Relaxed point defects in AlAsO4 (P-1)

Each is one defect in a periodic cell, named by the atoms that it adds and removes. Nearby atoms may have rearranged, and its site needn't be the most stable one. Unless it was free, the lattice is the bulk crystal's, which may come from another functional.

One O vacancy (Al18As18O71), relaxed in r2SCAN:
107
Lattice="2.3598 5.9635 8.4334 7.8464 -7.5834 0.1711 16.6573 -6.0216 -8.1285" pbc="T T T"
O 15.674 -5.232 -6.873
O 17.393 -7.258 -6.615
Al 19.243 -7.226 -6.301
O 21.022 -10.326 -5.815
As 16.098 -6.352 -5.678
As 17.667 -9.645 -5.172
O 19.043 -8.597 -5.082
O 18.202 -11.076 -4.552
O 16.694 -3.608 -4.573
Al 20.898 -9.011 -4.509
O 16.4 -8.933 -4.371
O 22.744 -9.036 -4.254
O 14.254 -7.551 -3.452
O 14.504 -4.644 -3.401
O 20.621 -7.591 -3.328
Al 9.958 -4.62 -3.326
O 12.644 -2.548 -3.271
Al 16.291 -4.487 -3.026
O 11.843 -5.041 -2.732
O 18.151 -5.042 -2.655
As 13.19 -3.963 -2.637
As 19.548 -3.976 -2.54
O 16.189 -6.182 -2.077
O 9.814 -6.148 -2.013
O 9.857 -3.299 -2.008
As 14.792 -7.222 -1.945
As 21.158 -7.248 -1.818
O 22.502 -6.178 -1.809
O 16.135 -3.224 -1.824
O 11.62 -8.155 -1.617
O 17.946 -8.187 -1.52
Al 11.594 -6.406 -1.528
O 24.299 -8.159 -1.365
Al 17.964 -6.437 -1.449
O 13.519 -6.345 -1.191
O 19.85 -6.381 -1.088
O 7.2 -3.763 -1.081
O 15.228 -8.458 -0.956
O 13.512 -3.795 -0.952
As 3.828 -2.072 -1.042
O 13.697 -0.945 -1.035
O 19.855 -3.82 -0.854
As 10.166 -2.097 -0.93
As 16.508 -2.039 -0.742
O 5.227 -2.25 -0.183
Al 7.006 -2.285 -0.019
O 11.548 -2.261 -0.045
O 11.596 -5.526 0.083
O 17.918 -5.543 0.146
Al 13.334 -2.292 0.131
O 17.898 -2.34 0.068
O 2.638 -2.097 0.22
O 24.265 -5.554 0.305
Al 19.674 -2.292 0.261
O 8.955 -2.126 0.324
Al 7.215 -5.419 0.372
Al 13.555 -5.334 0.399
O 9.009 -5.38 0.483
O 15.35 -5.354 0.496
Al 19.888 -5.354 0.501
O 15.288 -2.096 0.477
O 21.672 -5.404 0.67
As 16.716 -5.565 1.412
As 10.399 -5.549 1.355
O 7.031 -3.888 1.395
O 5.394 0.867 1.354
O 13.363 -3.837 1.474
O 11.659 0.868 1.472
As 23.056 -5.577 1.558
O 19.7 -3.861 1.578
O 7.035 -1.308 1.587
O 13.364 -1.268 1.697
Al 8.927 -1.246 1.937
O 8.902 0.514 1.973
O 2.649 0.556 1.965
Al 15.316 -1.221 2.09
O 15.252 0.533 2.177
O 4.398 -1.471 2.312
As 5.75 -0.413 2.319
O 10.719 -4.336 2.422
O 10.709 -1.475 2.43
As 12.065 -0.408 2.427
O 17.042 -4.383 2.507
O 17.068 -1.532 2.518
As 7.348 -3.724 3.071
O 8.707 -2.648 3.136
As 13.671 -3.675 3.167
O 15.025 -2.614 3.253
Al 10.57 -3.002 3.731
O 14.215 -5.11 3.768
Al 16.918 -3 3.774
O 6.291 -0.067 3.83
O 12.604 -0.071 3.938
O 12.398 -2.977 3.963
O 4.149 1.327 4.792
O 10.264 -1.588 4.913
O 10.487 1.32 4.883
Al 5.997 1.359 5.007
O 2.314 3.454 4.96
O 16.527 -4.122 5.205
O 7.858 0.973 5.611
As 9.226 2.043 5.676
O 5.852 2.701 6.305
As 10.817 -1.245 6.42
Al 7.635 -0.384 6.82
O 9.537 -0.362 7.162
O 3.365 5.048 7.186
